Relaxed structures from a DFT study of an N vacancy near the interface of Si3N4 on the polar faces of Al0.25Ga0.75N

They can include metastable forms and reference structures, such as a clean host or a free molecule. Learned potentials proposed many of the starting structures, and made any amorphous part.

A periodic cell (Al40Ga110H42N291Si100, charge +1), relaxed in HSE06:
583
Lattice="11.0371 11.4701 0 -11.9201 11.4701 0 -0.3003 -0.2072 23.7841" pbc="T T T"
H -4.181 10.319 0.017
H 7.293 10.33 0.019
N 0.025 6.634 0.513
N -1.722 12.674 0.473
N 9.753 12.674 0.472
N -0.403 18.106 0.531
N -2.306 4.412 0.674
N -2.743 15.879 0.671
N -5.818 16.495 0.735
N 0.737 3.519 0.818
N 2.129 8.927 0.815
N -0.915 9.685 0.826
N -7.173 11.076 0.764
N 4.306 11.085 0.767
N -4.927 13.452 0.795
N 6.549 13.457 0.8
N -8.082 14.18 0.807
N 3.39 14.19 0.829
N 0.31 14.997 0.833
N 5.646 16.501 0.761
N 1.68 20.375 0.844
N -1.359 21.157 0.827
N -3.18 7.375 0.914
N -6.237 8.045 0.912
N 5.252 8.068 0.87
N -3.615 18.848 0.918
N -4.007 10.423 1.004
N 7.47 10.43 1.006
N -10.285 11.892 0.959
N 1.195 11.897 0.957
N 2.657 17.281 0.963
Ga -3.173 13.969 1.238
Ga 8.299 13.97 1.243
N 3.087 5.813 1.282
Ga 1.715 7.122 1.323
Ga -1.358 7.869 1.332
Al -2.229 10.977 1.317
Al 9.25 10.974 1.319
Ga -1.776 19.332 1.332
Al 0.393 1.67 1.357
Ga 2.541 3.992 1.423
Ga -0.539 4.872 1.39
Ga -3.651 5.576 1.438
Al 4.853 6.299 1.392
Al 0.833 10.208 1.423
Ga -5.382 11.745 1.418
Ga 6.096 11.753 1.423
Ga -8.553 12.352 1.431
Ga 2.922 12.374 1.433
Al -0.038 13.158 1.355
Ga -6.226 14.662 1.389
Ga 5.243 14.667 1.395
Ga -0.965 16.347 1.39
Ga -4.07 17.045 1.438
Ga 1.345 18.525 1.373
Al 0.396 21.662 1.423
Ga -4.497 8.636 1.543
Ga 6.998 8.644 1.546
Ga -7.58 9.33 1.494
Ga 3.908 9.347 1.49
Ga 2.137 15.569 1.455
Al 4.32 17.742 1.453
N -2.25 10.94 3.234
N 9.227 10.943 3.237
N -3.129 13.989 3.248
N 0.359 1.768 3.274
N -2.685 2.52 3.252
N -0.508 4.852 3.303
Al 3.059 5.837 3.269
N 4.876 6.349 3.327
N -1.376 7.843 3.292
N 0.864 10.079 3.329
N -0.085 13.231 3.272
N -6.261 14.8 3.345
N -0.958 16.321 3.304
N -1.82 19.316 3.292
N 0.419 21.553 3.33
N 2.571 4.03 3.387
N -3.651 5.55 3.363
N -6.652 6.333 3.373
N 1.711 7.142 3.352
N -7.582 9.326 3.419
N 3.897 9.319 3.413
N -5.394 11.679 3.366
N 6.085 11.678 3.371
N -8.424 12.433 3.378
N 3.053 12.428 3.381
N 5.22 14.795 3.355
N 2.133 15.527 3.403
N -4.094 17.018 3.362
N 1.289 18.588 3.37
N -4.53 8.617 3.45
N 6.944 8.619 3.453
Ga -1.38 1.248 3.944
Ga -2.277 4.29 3.95
Ga -0.933 9.652 3.929
Ga -10.232 11.923 3.915
Ga 1.245 11.925 3.914
Ga -1.823 12.716 3.94
Ga -4.921 13.486 3.922
Ga 6.556 13.488 3.927
Ga -2.716 15.759 3.949
Al 2.599 17.303 3.917
Ga -1.374 21.121 3.932
Ga 0.804 3.529 3.976
Ga -0.037 6.609 3.99
Ga -3.152 7.344 3.976
Al -6.264 8.082 4.014
Al 5.214 8.08 4.018
Al 2.142 8.862 3.997
Ga -4.026 10.438 3.968
Ga 7.453 10.44 3.972
Ga -7.133 11.147 4.034
Ga 4.345 11.149 4.034
Ga -8.009 14.228 3.994
Ga 3.462 14.23 3.988
Ga 0.361 14.996 3.963
Al -5.829 16.527 3.972
Al 5.646 16.529 3.973
Ga -0.476 18.082 3.991
Ga -3.59 18.814 3.975
Al 1.696 20.328 3.997
N 2.557 17.315 5.845
N -1.371 1.237 5.896
N 0.813 3.58 5.926
N -2.214 4.305 5.899
N -5.368 5.044 5.858
N -0.009 6.559 5.941
N -3.138 7.36 5.911
N -6.286 8.133 5.892
N 5.156 8.089 5.895
N 2.166 8.837 5.899
N -9.316 8.857 5.897
N -0.941 9.651 5.881
N 7.416 10.446 5.923
N -4.056 10.457 5.919
N -10.224 11.94 5.888
N 1.254 11.929 5.888
N -1.824 12.699 5.892
N -4.934 13.432 5.894
N 6.549 13.428 5.899
N -8.028 14.245 5.931
N 3.454 14.22 5.928
N 0.329 15.017 5.917
N -2.68 15.775 5.899
N -5.844 16.519 5.855
N -0.477 18.032 5.94
N -3.593 18.83 5.91
N -1.387 21.124 5.881
N -7.113 11.14 5.984
N 4.367 11.12 5.983
Ga -2.715 2.501 6.514
Ga 2.613 4.118 6.545
Al -0.488 4.803 6.533
Ga -3.603 5.557 6.499
Ga -6.706 6.322 6.514
Ga 4.686 6.271 6.527
Ga -1.373 7.882 6.539
Ga -4.504 8.646 6.505
Ga 6.962 8.629 6.507
Al -7.586 9.37 6.523
Al 3.896 9.359 6.532
Ga -10.648 10.151 6.547
Ga -2.271 10.921 6.544
Ga 9.21 10.919 6.544
Al -5.373 11.686 6.531
Al 6.106 11.682 6.532
Ga -3.16 13.971 6.512
Ga -6.248 14.729 6.536
Ga 5.227 14.73 6.533
Ga 2.126 15.524 6.521
Al -0.943 16.275 6.522
Ga -4.062 17.033 6.498
Al 1.279 18.566 6.489
Ga -1.811 19.346 6.533
Ga 0.4 1.751 6.561
Al 1.677 7.143 6.551
Ga 0.823 10.158 6.554
Ga -8.47 12.445 6.567
Ga 3.013 12.435 6.565
Ga -0.058 13.212 6.556
N -0.487 4.792 8.423
N -3.651 5.553 8.432
N 1.723 7.097 8.406
N -4.533 8.627 8.447
N 6.938 8.624 8.447
N -7.557 9.331 8.411
N 3.919 9.328 8.416
N -5.383 11.687 8.434
N 6.094 11.686 8.434
N -0.932 16.261 8.416
N -4.1 17.023 8.431
N 1.283 18.567 8.378
N 0.418 1.706 8.527
N -2.722 2.503 8.453
N 2.612 4.013 8.5
N -6.653 6.316 8.472
N 4.816 6.312 8.487
N -1.372 7.91 8.476
N -10.635 10.194 8.518
N 0.846 10.19 8.521
N -2.267 10.914 8.493
N 9.209 10.916 8.493
N -8.497 12.475 8.525
N 2.981 12.47 8.524
N -0.025 13.171 8.524
N -3.164 13.972 8.452
N -6.289 14.754 8.49
N 5.19 14.754 8.489
N 2.168 15.478 8.479
N -1.819 19.382 8.473
Ga -2.283 4.309 9.033
Ga -0.052 6.599 9.046
Ga -3.169 7.359 9.02
Al -6.257 8.09 9.028
Al 5.219 8.088 9.034
Ga -2.724 15.781 9.028
Ga -0.482 18.074 9.024
Ga -3.61 18.829 9.018
Ga -1.392 1.236 9.109
Ga 0.841 3.516 9.14
Al -5.374 5.033 9.051
Ga 3.023 5.812 9.119
Ga -9.326 8.858 9.108
Ga 2.157 8.87 9.13
Ga -4.053 10.409 9.086
Ga 7.425 10.408 9.085
Ga -7.168 11.134 9.065
Ga 4.311 11.136 9.068
Ga -1.833 12.707 9.109
Ga -4.939 13.468 9.094
Ga 6.538 13.469 9.092
Al -8.019 14.226 9.111
Al 3.455 14.23 9.102
Ga 0.4 14.988 9.13
Al -5.815 16.5 9.057
Ga 2.578 17.286 9.089
Ga -0.922 9.696 9.198
Al -10.203 11.924 9.169
Al 1.275 11.927 9.169
Ga -1.362 21.164 9.191
N -5.351 4.999 10.944
N -3.136 7.38 10.925
N -6.268 8.084 10.915
N 5.208 8.083 10.92
N -5.794 16.469 10.948
N -0.462 18.111 10.947
N -3.581 18.85 10.924
N -2.283 4.312 10.954
N -0.02 6.64 10.96
N -4.049 10.41 11.048
N 7.429 10.409 11.047
N -7.214 11.046 11.003
N 4.265 11.046 11.005
N -1.853 12.765 11.05
N -8.018 14.235 11.007
N 3.46 14.234 11
N -2.727 15.783 10.95
N 2.522 17.311 11.035
N -1.411 1.294 11.051
N 0.819 3.496 11.132
N 2.962 5.843 11.054
N -9.302 8.806 11.074
N 2.177 8.807 11.086
N -10.235 11.921 11.089
N 1.244 11.921 11.088
N -4.883 13.45 11.062
N 6.596 13.45 11.061
N 0.377 14.966 11.125
N -0.923 9.754 11.212
N -1.365 21.223 11.208
Ga -0.513 4.862 11.536
Ga -0.954 16.335 11.525
Al 0.352 1.706 11.649
Al -2.693 2.577 11.579
Ga -3.62 5.618 11.585
Ga -6.698 6.27 11.557
Ga 4.784 6.27 11.567
Ga -1.385 7.9 11.61
Ga -4.498 8.594 11.566
Ga 6.982 8.594 11.567
Al -7.554 9.263 11.6
Al 3.928 9.265 11.611
Ga -5.456 11.636 11.593
Ga 6.023 11.637 11.594
Al -0.09 13.179 11.645
Al -3.135 14.049 11.577
Ga -6.251 14.697 11.635
Ga 5.226 14.698 11.629
Ga -4.06 17.088 11.584
Ga -1.824 19.368 11.603
Al 1.666 7.072 11.688
Ga -8.446 12.433 11.708
Ga 3.032 12.437 11.705
Al 1.225 18.541 11.674
Ga 2.603 4.054 11.791
Ga -2.35 11.029 11.758
Ga 9.13 11.026 11.755
Ga 2.161 15.528 11.781
Ga -10.538 10.115 11.866
Ga 0.94 10.12 11.874
H 0.234 1.506 13.227
H -0.206 12.973 13.223
H -8.217 12.588 13.289
H 3.261 12.588 13.287
N -2.536 2.944 13.385
N -5.824 11.495 13.425
N 5.653 11.493 13.426
N -2.978 14.414 13.383
N -0.684 5.197 13.459
N -3.403 5.764 13.497
N -6.47 6.1 13.453
N 5.009 6.1 13.461
N -1.494 7.81 13.5
N -4.504 8.273 13.451
N 6.974 8.274 13.453
N -1.125 16.668 13.451
N -3.845 17.236 13.496
N 0.945 18.625 13.545
N -1.935 19.281 13.494
N 1.386 7.156 13.555
N -7.426 8.685 13.552
N 4.053 8.686 13.559
N 2.949 4.278 13.664
N -6.349 14.607 13.736
N 5.129 14.607 13.732
N 2.507 15.747 13.657
N -9.909 9.831 13.812
N 1.57 9.832 13.816
N -2.899 11.474 13.806
N 8.578 11.473 13.807
H -0.02 4.533 13.885
Si -2.328 4.563 13.933
H -7.22 9.617 13.944
H -5.379 14.862 13.95
H 6.099 14.861 13.945
Si -2.768 16.034 13.929
H -0.46 16.003 13.874
Si -3.09 7.406 14.009
Si -5.995 7.61 14.04
Si 5.485 7.611 14.046
H 4.26 9.617 13.951
Si -3.53 18.878 14.008
Si -0.221 6.838 14.119
Si -0.661 18.308 14.112
Si -7.371 16.12 14.22
Si 4.107 16.12 14.215
H 0.45 2.65 14.31
Si 2.378 8.347 14.319
H 0.01 14.118 14.304
Si 1.936 19.815 14.311
H -2.16 10.982 14.359
H 9.317 10.981 14.358
Si -4.522 11.193 14.488
Si 6.955 11.193 14.489
Si -6.307 12.822 14.457
Si 5.17 12.823 14.457
Si -3.077 13.196 14.567
Si 8.401 13.195 14.568
N 0.554 3.39 15.014
N 0.113 14.859 15.006
Si 2.173 3.905 15.129
Si -10.581 10.605 15.108
Si 0.897 10.606 15.112
Si 1.732 15.376 15.123
N -4.655 12.858 15.152
N 6.822 12.859 15.152
N -10.392 12.277 15.379
N 1.085 12.277 15.381
N -0.806 10.653 15.532
N -1.246 22.124 15.53
N -2.276 4.315 15.6
N -2.715 15.786 15.595
N -3.02 7.852 15.715
N -8.551 14.215 15.711
N 2.928 14.216 15.707
N -3.461 19.325 15.714
N -1.378 1.839 15.768
N -5.795 7.654 15.751
N 5.684 7.656 15.756
N -4.893 10.179 15.785
N 6.585 10.181 15.789
N -7.259 11.946 15.77
N 4.219 11.947 15.77
N -1.819 13.309 15.767
N -0.391 6.788 15.87
N 4.256 16.308 15.946
N -0.832 18.259 15.864
Si -0.863 3.459 16.029
N -8.675 8.048 16.003
N 2.804 8.049 16.009
Si -1.302 14.93 16.023
N -7.22 16.307 15.952
Si -0.095 0.81 16.134
Si -0.537 12.28 16.136
Si -8.895 12.653 16.142
Si 2.583 12.655 16.143
H -2.441 5.105 16.207
H -2.879 16.576 16.203
N 1.943 5.254 16.257
Si -4.449 8.589 16.287
Si 7.031 8.591 16.29
N 1.5 16.725 16.251
Si -1.678 7.582 16.749
Si -7.11 7.932 16.743
Si 4.369 7.935 16.748
N -10.197 10.024 16.746
N 1.28 10.024 16.749
Si -2.118 19.053 16.746
Si -6.211 10.867 16.773
Si 5.267 10.871 16.776
Si -7.388 14.817 16.844
Si 4.089 14.819 16.841
H -5.509 13.528 16.922
H 5.97 13.53 16.927
Si 0.487 5.751 17.007
Si 0.046 17.222 17.003
Si 3.437 5.397 17.057
Si -0.37 10.2 17.15
Si 2.993 16.868 17.053
Si -0.81 21.671 17.148
Si -8.972 9.163 17.442
Si 2.507 9.166 17.445
N -7.239 9.578 17.375
N 4.239 9.581 17.379
N -0.414 4.217 17.472
N -0.854 15.686 17.465
N -6.232 13.831 17.579
N 5.244 13.835 17.581
H -4.67 6.049 17.695
H -5.113 17.526 17.695
N -1.182 8.914 17.79
N -9.33 12.829 17.788
N 2.147 12.831 17.788
N -1.624 20.387 17.786
N -0.146 0.316 17.859
N -2.079 6.432 17.945
N -0.588 11.784 17.86
N -2.52 17.904 17.941
N 3.606 18.177 17.949
N 4.048 6.707 17.953
N -4.4 8.77 18.003
N 7.077 8.772 18.006
N -5.073 11.592 18.027
N 6.397 11.595 18.034
N 3.496 4.01 18.065
N 3.051 15.482 18.06
H -9.893 12.094 18.187
H 1.58 12.099 18.186
N 0.602 6.747 18.441
N 0.159 18.218 18.438
H -3.16 13.612 18.492
H 8.299 13.619 18.532
Si -3.55 5.995 18.649
Si -3.991 17.467 18.646
Si -4.111 10.361 18.727
Si 7.363 10.365 18.73
Si -9.251 14.203 18.793
Si 2.229 14.206 18.794
Si -1.417 3.894 18.909
Si -1.858 15.363 18.902
N -1.829 2.213 18.981
Si -6.01 12.748 19.002
Si 5.459 12.756 19.009
N -2.271 13.681 18.978
N -3.122 4.434 19.205
Si -0.913 6.517 19.227
N -9.372 8.847 19.18
N 2.109 8.849 19.185
N -3.566 15.901 19.189
Si -1.354 17.986 19.225
Si -1.118 0.685 19.271
Si -1.557 12.157 19.274
N -2.503 10.674 19.355
N 8.973 10.675 19.352
Si -1.371 9.3 19.488
Si -1.815 20.77 19.484
Si -4.982 8.128 19.562
Si 6.5 8.127 19.567
Si 4.273 6.285 19.668
Si 3.827 17.753 19.667
N 1.294 3.034 19.821
Si 1.603 7.27 19.782
N -6.939 11.408 19.802
N 4.536 11.408 19.814
N 0.859 14.505 19.825
Si 1.159 18.738 19.782
N -0.545 4.984 19.939
N -0.991 16.451 19.932
N -8.121 13.77 19.988
N 3.372 13.769 19.976
N -6.496 16.38 20.028
N 4.98 16.381 20.028
N 2.563 5.865 20.13
N -3.985 6.865 20.098
N -6.587 7.93 20.116
N 4.893 7.928 20.122
N 2.118 17.334 20.124
N -4.425 18.332 20.099
N -1.583 7.777 20.172
N -4.84 9.755 20.167
N 6.636 9.756 20.17
N -5.53 13.956 20.218
N 5.953 13.959 20.226
N -2.027 19.247 20.168
Si -4.378 4.059 20.292
Si -4.814 15.521 20.28
N -0.026 9.89 20.442
Si -9.763 10.062 20.417
Si 1.718 10.068 20.422
N -9.784 11.788 20.354
N 1.696 11.793 20.359
N -0.47 21.361 20.435
Si 1.13 4.662 20.461
Si 0.683 16.133 20.465
Si -6.696 9.741 20.645
Si -8.15 12.2 20.643
Si -7.03 14.84 20.599
Si 4.45 14.843 20.61
Si 4.782 9.744 20.65
Si 3.328 12.209 20.651
Si 1.127 1.598 20.896
Si 0.686 13.074 20.904
N -0.491 0.936 20.997
H -0.384 10.703 20.956
N -0.932 12.407 20.997
H -0.827 22.172 20.953
Si -2.795 7.378 21.313
Si -3.231 18.845 21.316
H -0.295 19.694 21.345
N 0.695 7.365 21.4
H 0.153 8.228 21.35
N 0.252 18.836 21.397
N -8.339 9.89 21.512
N 3.138 9.888 21.522
Si -4.218 10.091 21.764
Si 7.26 10.088 21.766
N -4.138 4.324 22.034
N -3.545 11.744 22.02
N 7.931 11.743 22.02
N -4.565 15.787 22.019
N 0.783 4.833 22.187
N -1.943 6.026 22.205
N -3.283 8.741 22.178
N 8.194 8.738 22.179
N -5.948 10.148 22.25
N 0.331 16.301 22.181
N -2.377 17.501 22.212
N 5.53 10.147 22.256
H -4.351 12.294 22.335
H 7.124 12.295 22.328
N -7.849 12.406 22.321
N 3.625 12.416 22.329
N -7.416 15.119 22.26
N 4.061 15.118 22.266
Si -1.67 1.251 22.369
N 1.664 2.297 22.387
N -1.376 3.034 22.376
H -6.019 6.145 22.392
H 5.463 6.136 22.385
Si -2.108 12.725 22.371
N 1.224 13.769 22.394
N -1.81 14.504 22.38
Si -0.185 6.237 22.465
Si -0.61 17.712 22.489
Si -2.531 4.405 22.683
Si -2.956 15.875 22.68
Si -7.427 10.823 22.796
Si 4.052 10.835 22.799
Si -6.14 16.212 22.761
Si 5.315 16.224 22.789
Si 0.355 3.344 22.874
Si -8.496 13.874 22.868
Si 2.977 13.887 22.891
Si -0.073 14.822 22.893
H 5.006 7.967 23.639
H 1.9 8.743 23.579
H -1.264 9.462 23.588
H 1.447 20.155 23.608
H -1.706 20.932 23.589
H -3.535 7.337 23.689
H -6.507 7.888 23.677
H -3.967 18.809 23.693
